Relaxed crystal structures

YTa3S6 (P6322), relaxed in r2SCAN+rVV10:
{"group": "P6_322", "cell": {"a": 5.761, "c": 13.762}, "sites": [["Y", "2c", "1/3", "2/3", 0.25], ["Ta", "2a", 0, 0, 0], ["Ta", "4f", "1/3", "2/3", 1.0002], ["S", "12i", 0.3332, 0.005, 0.3857]]}

HgMo3S6 (P6322), relaxed in r2SCAN+rVV10:
{"group": "P6_322", "cell": {"a": 5.494, "c": 17.835}, "sites": [["Hg", "2c", "1/3", "2/3", 0.25], ["Mo", "2a", 0, 0, 0], ["Mo", "4f", "1/3", "2/3", 0.0006], ["S", "12i", 0.3339, 0.0015, 0.4127]]}

Bi3SbS6 (R-3m), relaxed in r2SCAN+rVV10:
{"group": "R-3m", "cell": {"a": 7.973, "c": 28.071}, "sites": [["Sb", "6c", 0, 0, 0.4001], ["Bi", "18h", 0.4988, 0.5012, 0.399], ["S", "3a", 0, 0, 0], ["S", "9e", 0.5, 0, 0], ["S", "6c", 0, 0, 0.2154], ["S", "18h", 0.4941, 0.5059, 0.2168]]}

LaNb3S6 (P6322), relaxed in r2SCAN+rVV10:
{"group": "P6_322", "cell": {"a": 5.807, "c": 14.564}, "sites": [["La", "2c", "1/3", "2/3", 0.25], ["Nb", "2a", 0, 0, 0], ["Nb", "4f", "1/3", "2/3", 0.0009], ["S", "12i", 0.3336, 0.0058, 0.3923]]}

Rh3IrS6 (P-1), relaxed in r2SCAN+rVV10:
{"group": "P-1", "cell": {"a": 8.485, "b": 5.996, "c": 6.145, "alpha": 90.04, "beta": 89.75, "gamma": 90.03}, "sites": [["Ir", "2i", 0.1079, 0.2505, 0.0325], ["Rh", "2i", 0.3936, 0.2485, 0.5329], ["Rh", "2i", 0.8925, 0.251, 0.4701], ["Rh", "2i", 0.6065, 0.2483, 0.9674], ["S", "2i", 0.1518, 0.3894, 0.3923], ["S", "2i", 0.3482, 0.1093, 0.8951], ["S", "2i", 0.8493, 0.392, 0.1086], ["S", "2i", 0.6511, 0.109, 0.6069], ["S", "2i", 0.0001, 0.9531, 0.2487], ["S", "2i", 0.4998, 0.548, 0.7498]]}

BiRh3S6 (P-31c), relaxed in r2SCAN:
{"group": "P-31c", "cell": {"a": 6.157, "c": 12.844}, "sites": [["Bi", "2c", "1/3", "2/3", 0.25], ["Rh", "2b", 0, 0, 0], ["Rh", "4f", "1/3", "2/3", -0.0078], ["S", "12i", 0.3268, -0.0116, 0.406]]}

Rh3SbS6 (R3), relaxed in r2SCAN:
{"group": "R3", "cell": {"a": 6.208, "c": 16.341}, "sites": [["Sb", "3a", 0, 0, 0.355], ["Rh", "3a", 0, 0, 0.1533], ["Rh", "3a", 0, 0, 0.6476], ["Rh", "3a", 0, 0, 0.8466], ["S", "9b", 0.3101, -0.0082, 0.2443], ["S", "9b", 0.6962, -0.0393, 0.7523]]}

InRh3S6 (I41/amd), relaxed in r2SCAN+rVV10:
{"group": "I4_1/amd", "origin": 2, "cell": {"a": 7.177, "c": 30.005}, "sites": [["In", "8e", 0, 0.25, 0.2067], ["Rh", "8c", 0, 0, 0], ["Rh", "16h", 0, 0.9931, 0.3325], ["S", "16h", 0, 0.9626, 0.2553], ["S", "16h", 0, 0.0306, 0.0799], ["S", "16h", 0, 0.0338, 0.4114]]}

BiIr3S6 (P-31c), relaxed in r2SCAN:
{"group": "P-31c", "cell": {"a": 6.221, "c": 12.79}, "sites": [["Bi", "2c", "1/3", "2/3", 0.25], ["Ir", "2b", 0, 0, 0], ["Ir", "4f", "1/3", "2/3", -0.0084], ["S", "12i", 0.3267, -0.0122, 0.4083]]}

BiRh3S6 (P-31c), relaxed in r2SCAN+rVV10:
{"group": "P-31c", "cell": {"a": 6.135, "c": 12.742}, "sites": [["Bi", "2c", "1/3", "2/3", 0.25], ["Rh", "2b", 0, 0, 0], ["Rh", "4f", "1/3", "2/3", -0.0074], ["S", "12i", 0.3273, -0.0097, 0.405]]}
